Relaxed surfaces of InMoO4 (Cmmm)

Miller indices refer to the conventional cell with roughly a = 6.7 Å, b = 6.9 Å, c = 3.2 Å. A slab's termination, or an adsorbate's site, needn't be the most stable one. Unless it was free, the lattice is the bulk crystal's, which may come from another functional.

A (021) slab (8 In, 8 Mo and 32 O atoms, net moment 4 μB), relaxed in r2SCAN+U with the first 13 atoms held:
48
Lattice="6.6454 0 0 0 9.3366 0 0 0 23.9024" pbc="T T F"
In 0.006 9.232 5.656
O 5.073 1.447 6.849
O 4.986 6.242 6.814
O 1.642 6.255 6.815
O 1.558 1.435 6.851
O 6.641 4.058 7.175
O 3.323 8.756 7.183
Mo 3.319 1.177 7.374
Mo 6.639 5.799 7.365
O 3.305 3.229 7.628
O 6.631 8.088 7.635
In 3.318 6.837 8.149
In 6.644 2.217 8.256
O 3.32 1.248 9.174
O 6.634 5.927 9.18
Mo 3.317 3.445 9.426
Mo 6.639 8.124 9.488
O 1.421 3.248 9.599
O 5.208 3.245 9.592
O 1.888 7.862 9.566
O 4.74 7.881 9.578
O 3.314 5.328 9.682
O 0.001 0.664 9.753
In 6.638 4.405 10.714
In 3.298 9.015 10.689
O 3.329 3.504 11.656
O 4.717 0.841 11.802
O 1.963 0.865 11.811
O 1.45 5.559 11.813
O 5.174 5.572 11.793
O 0.01 8.131 11.757
Mo 6.626 0.72 12.041
Mo 3.316 5.278 11.985
O 6.592 2.861 12.185
O 3.314 7.49 12.241
In 3.319 1.856 13.133
In 6.621 6.626 13.261
O 3.327 5.274 13.712
O 0.132 0.828 13.78
Mo 0.013 3.085 14.039
Mo 3.305 7.75 14.042
O 3.309 0.118 14.371
O 4.834 2.73 14.423
O 1.832 2.811 14.411
O 6.595 4.863 14.379
O 1.711 7.177 14.587
O 4.902 7.197 14.6
In 3.385 3.992 15.809
